Relaxed surfaces of Ge3AsTe6 (P21/m)

Miller indices refer to the conventional cell with roughly a = 12.7 Å, b = 4.1 Å, c = 13.1 Å, beta = 118.8°. A slab's termination, or an adsorbate's site, needn't be the most stable one. Unless it was free, the lattice is the bulk crystal's, which may come from another functional.

A (001) slab with AsGe3Te4 beyond the crystal's formula (As4Ge12Te22), relaxed in r2SCAN+rVV10:
38
Lattice="4.0619 0 0 0 12.6727 0 0 0 35.1304" pbc="T T F"
Ge 3.046 1.083 7.369
Te 1.015 5.453 7.993
Te 1.015 12.099 8.036
Ge 3.046 7.082 8.978
Te 3.046 2.217 9.915
Ge 1.015 3.993 10.244
Te 1.015 9.36 10.323
Te 3.046 6.003 11.533
As 3.046 11.164 11.468
As 1.015 7.708 12.344
Te 1.015 0.247 12.425
Ge 3.046 2.161 13.706
Te 3.046 9.805 13.753
Te 1.015 3.947 14.052
Ge 1.015 11.547 14.822
Te 3.046 6.734 15.811
Te 3.046 0.872 16.087
Ge 1.015 4.95 16.708
Te 1.015 9.548 17.355
Te 3.046 3.124 17.776
Ge 3.046 7.723 18.423
Te 1.015 11.801 19.044
Te 1.015 5.939 19.319
Ge 3.046 1.125 20.308
Te 3.046 8.726 21.078
Te 1.015 2.868 21.378
Ge 1.015 10.512 21.424
Te 3.046 12.426 22.706
As 3.046 4.964 22.787
Te 1.015 6.67 23.597
As 1.015 1.509 23.662
Te 3.046 3.313 24.807
Ge 3.046 8.679 24.887
Te 1.015 10.456 25.215
Ge 1.015 5.591 26.153
Te 3.046 0.574 27.095
Te 3.046 7.22 27.137
Ge 1.015 11.589 27.761

A (001) slab with Ge4Te12 beyond the crystal's formula (As6Ge22Te48), relaxed in r2SCAN+rVV10:
76
Lattice="8.1238 0 0 0 12.6727 0 0 0 37.4598" pbc="T T F"
Te 6.631 0.52 7.109
As 0.378 11.391 7.185
Te 2.741 12.494 7.274
Ge 2.796 1.302 9.423
Ge 6.928 1.644 9.405
Te 4.758 3.106 9.382
Te 0.917 3.192 9.444
Te 7.874 10.508 9.571
Te 4.977 7.774 10.489
Ge 2.24 9.944 10.492
Te 7.15 6.024 11.175
Te 2.736 6.096 11.212
Te 3.128 12.339 11.402
Te 7.249 0.162 11.52
Ge 4.845 4.447 12.395
Te 5.073 9.449 12.683
Ge 0.973 4.276 12.752
Te 0.971 9.415 12.808
Te 6.941 2.56 13.237
Te 2.976 2.564 13.275
Ge 6.986 7.394 13.776
Ge 2.939 7.633 13.813
Te 1.046 12.033 14.696
Te 4.993 5.786 14.793
Te 5.064 12.058 14.803
Te 0.934 5.881 14.886
Ge 7.116 1.03 15.847
Ge 3.033 1.077 15.867
Te 3.03 8.766 16.423
Te 7.075 8.767 16.358
Ge 0.982 10.504 16.892
Te 5.089 2.889 16.975
Te 1.021 2.994 17.036
Ge 5.064 10.504 16.976
As 7.138 4.987 18.279
As 3.042 5.068 18.304
Te 3.032 12.401 18.424
Te 7.112 12.387 18.441
Te 1.011 6.781 19.019
Te 5.091 6.768 19.036
As 5.082 1.428 19.156
As 0.986 1.509 19.181
Te 7.103 3.502 20.423
Te 3.035 3.607 20.485
Ge 3.059 8.664 20.484
Ge 7.142 8.665 20.567
Te 5.094 10.403 21.037
Te 1.049 10.402 21.102
Ge 5.091 5.419 21.592
Ge 1.008 5.466 21.612
Te 7.19 0.614 22.574
Te 3.131 0.71 22.667
Te 3.06 7.11 22.657
Te 7.078 7.136 22.764
Ge 5.185 11.535 23.647
Ge 1.138 11.774 23.683
Te 1.183 3.936 24.223
Te 5.148 3.932 24.185
Ge 7.151 2.22 24.708
Te 7.152 9.754 24.652
Te 3.051 9.72 24.777
Ge 3.279 2.049 25.064
Te 0.875 6.334 25.94
Te 4.996 6.829 26.057
Te 5.388 0.4 26.247
Te 0.974 0.472 26.285
Ge 5.884 9.225 26.968
Te 3.147 11.394 26.971
Te 0.25 8.66 27.889
Te 7.207 3.304 28.016
Ge 5.328 5.194 28.036
Te 3.366 3.39 28.077
Ge 1.196 4.852 28.055
Te 5.382 6.674 30.186
As 7.746 7.778 30.275
Te 1.493 5.976 30.351

A (001) slab with AsGe3Te4 beyond the crystal's formula (As4Ge12Te22), relaxed in r2SCAN+rVV10:
38
Lattice="4.0619 0 0 0 12.6727 0 0 0 37.3619" pbc="T T F"
Te 1.015 9.117 6.924
Ge 3.046 7.725 7.932
Te 1.015 11.927 9.029
Ge 3.046 0.821 10.202
Te 3.046 8.549 10.567
Ge 1.015 10.293 11.142
Te 1.015 2.942 11.38
As 3.046 4.947 12.692
Te 3.046 12.274 12.653
As 1.015 1.372 13.393
Te 1.015 6.679 13.454
Ge 3.046 8.599 14.834
Te 3.046 3.546 14.933
Te 1.015 10.355 15.221
Ge 1.015 5.301 15.995
Te 3.046 0.458 16.907
Te 3.046 7.308 17.194
Ge 1.015 11.415 17.884
Te 1.015 3.455 18.409
Te 3.046 9.537 18.952
Ge 3.046 1.577 19.478
Te 1.015 5.684 20.168
Te 1.015 12.534 20.455
Ge 3.046 7.691 21.367
Te 3.046 2.637 22.141
Te 1.015 9.445 22.429
Ge 1.015 4.393 22.528
Te 3.046 6.313 23.907
As 3.046 11.62 23.969
Te 1.015 0.718 24.709
As 1.015 8.045 24.67
Te 3.046 10.05 25.982
Ge 3.046 2.699 26.22
Te 1.015 4.443 26.795
Ge 1.015 12.171 27.16
Te 3.046 1.065 28.333
Ge 1.015 5.267 29.43
Te 3.046 3.874 30.438

A (001) slab with As2Ge2Te2 beyond the crystal's formula (As8Ge20Te38), relaxed in r2SCAN+rVV10:
66
Lattice="8.1238 0 0 0 12.6727 0 0 0 33.7637" pbc="T T F"
Te 1.031 5.201 7.427
Te 5.109 5.191 7.417
Ge 3.072 6.764 8.42
Ge 7.122 6.855 8.52
Te 7.171 1.962 8.762
Te 1.004 8.968 9.534
Te 5.081 9.002 9.53
Ge 5.367 3.698 9.625
Ge 0.778 3.766 9.689
As 7.094 10.936 10.768
Te 7.104 5.602 10.941
As 3.056 11.048 10.915
Te 3.066 5.786 10.971
Te 5.075 0.094 11.535
Te 1.023 0.062 11.568
As 1.113 7.569 11.652
As 4.9 7.724 11.725
Ge 7.116 1.999 13
Ge 3.041 2.019 13.06
Te 3.062 9.472 13.053
Te 7.108 9.676 13.092
Te 1.018 3.752 13.517
Te 5.084 3.719 13.563
Ge 0.922 11.531 14.183
Ge 5.163 11.528 14.16
Te 3.112 6.511 15.123
Te 7.035 6.516 15.129
Te 7.12 0.533 15.253
Te 3.042 0.698 15.418
Ge 0.96 4.835 16.189
Ge 5.104 4.839 16.209
Te 1.019 9.38 16.355
Te 5.119 9.706 16.584
Te 3.005 2.966 17.18
Te 7.105 3.293 17.409
Ge 3.02 7.834 17.555
Ge 7.164 7.838 17.575
Te 5.082 11.975 18.345
Te 1.004 12.14 18.511
Te 1.089 6.156 18.635
Te 5.012 6.162 18.641
Ge 2.961 1.145 19.604
Ge 7.201 1.142 19.581
Te 7.106 8.921 20.246
Te 3.04 8.953 20.201
Te 1.016 2.997 20.672
Te 5.062 3.201 20.71
Ge 5.083 10.654 20.704
Ge 1.008 10.674 20.763
As 3.224 4.949 22.039
As 7.011 5.104 22.112
Te 3.049 12.579 22.229
Te 7.101 12.611 22.195
As 5.067 1.624 22.849
Te 5.058 6.887 22.792
Te 1.02 7.071 22.822
As 1.03 1.737 22.996
Ge 7.345 8.907 24.075
Ge 2.756 8.974 24.139
Te 3.042 3.671 24.234
Te 7.12 3.705 24.23
Te 0.953 10.711 25.001
Ge 1.002 5.818 25.244
Ge 5.052 5.908 25.344
Te 3.015 7.481 26.346
Te 7.093 7.472 26.337
